Relaxed structures: F-43m GaAs(110) on P4/nmm LaOF(100)

1 cell of GaAs(110) on 1 of LaOF(100), with [1-10] along [010]; the film is strained by +2.6% and +1.6% in the plane and −1.0% along its normal. The learned potential PET-MAD placed the film on the substrate, for up to three pairs of terminations. DFT then relaxed up to 6 Å on each side of the interface, with the rest of the substrate held and the rest of the film rigid, and the same atoms of each slab alone.

The interface (12 As, 9 F, 12 Ga, 9 La and 9 O atoms), relaxed in r2SCAN+rVV10:
51
Lattice="4.0587 0 0 0 5.7971 0 0 0 53.76" pbc="T T F"
O 0.004 0.122 6.842
La 2.029 1.296 6.931
F 0.006 2.889 6.914
O 2.028 0.053 8.839
La 4.058 4.572 8.77
F 2.03 2.913 8.861
La 2.028 1.248 10.927
F 0 2.899 10.894
O 0 5.788 10.888
O 2.029 0 12.93
F 2.029 2.899 12.93
La 0 4.543 12.93
O 0 0 14.959
La 2.029 1.254 14.959
F 0 2.899 14.959
O 2.029 0 16.988
F 2.029 2.899 16.988
La 0 4.543 16.988
La 2.029 1.264 19.015
F 0 2.903 19.001
O 0 5.79 19.042
F 2.03 2.956 20.923
O 2.029 0.033 21.101
La 0 4.533 21.086
F 0 2.579 22.523
La 2.029 1.307 23.019
O 0 0.016 23.292
As 2.03 3.738 24.961
Ga 0 5.04 25.053
As 0.001 0.933 26.885
Ga 2.03 2.369 26.968
As 2.03 3.834 28.927
Ga 0.001 5.264 28.886
As 0.001 0.925 30.881
Ga 2.029 2.358 30.882
As 2.03 3.823 32.859
Ga 0 5.257 32.859
As 0.001 0.925 34.836
Ga 2.029 2.358 34.836
As 2.03 3.823 36.813
Ga 0 5.257 36.813
As 0.001 0.925 38.79
Ga 2.029 2.358 38.79
As 2.03 3.823 40.767
Ga 0 5.257 40.767
Ga 2.032 2.346 42.731
As 0.003 0.902 42.756
As 2.034 3.838 44.713
Ga 0.006 5.267 44.797
Ga 2.028 1.953 46.246
As 0 0.765 46.905

The slab of P4/nmm LaOF(100) alone (9 F, 9 La and 9 O atoms), relaxed in r2SCAN+rVV10:
27
Lattice="4.0587 0 0 0 5.7971 0 0 0 30.24" pbc="T T F"
O 0.004 0.122 7.008
La 2.029 1.296 7.097
F 0.006 2.889 7.08
La 4.058 4.572 8.937
O 2.028 0.053 9.006
F 2.03 2.913 9.028
La 2.028 1.248 11.094
F 0 2.899 11.06
O 0 5.788 11.054
O 2.029 0 13.096
F 2.029 2.899 13.096
La 0 4.543 13.096
O 0 0 15.125
La 2.029 1.254 15.125
F 0 2.899 15.125
O 2.029 0 17.155
F 2.029 2.899 17.155
La 0 4.543 17.155
O 0 0.003 19.191
La 2.029 1.262 19.158
F 0 2.903 19.188
O 2.029 0.036 21.227
F 2.03 2.911 21.203
La 0 4.568 21.305
La 2.03 1.299 23.099
O 0 0.158 23.214
F 0 2.892 23.16

The strained slab of F-43m GaAs(110) alone (12 As and 12 Ga atoms), relaxed in r2SCAN+rVV10:
24
Lattice="4.0587 0 0 0 5.7971 0 0 0 35.84" pbc="T T F"
As 2.023 3.668 6.84
Ga 4.052 4.859 7.497
Ga 2.03 2.374 8.949
As 0 0.945 9.03
As 2.031 3.806 10.987
Ga 0.002 5.249 11.012
As 0.001 0.928 12.976
Ga 2.03 2.361 12.976
As 2.03 3.826 14.953
Ga 0 5.259 14.954
As 0.001 0.928 16.93
Ga 2.03 2.361 16.931
As 2.03 3.826 18.907
Ga 0 5.259 18.908
As 0.001 0.928 20.884
Ga 2.03 2.361 20.885
As 2.03 3.826 22.862
Ga 0 5.259 22.862
Ga 2.032 2.349 24.826
As 0.003 0.905 24.851
As 2.034 3.841 26.808
Ga 0.006 5.27 26.892
Ga 2.028 1.956 28.341
As 0 0.768 29
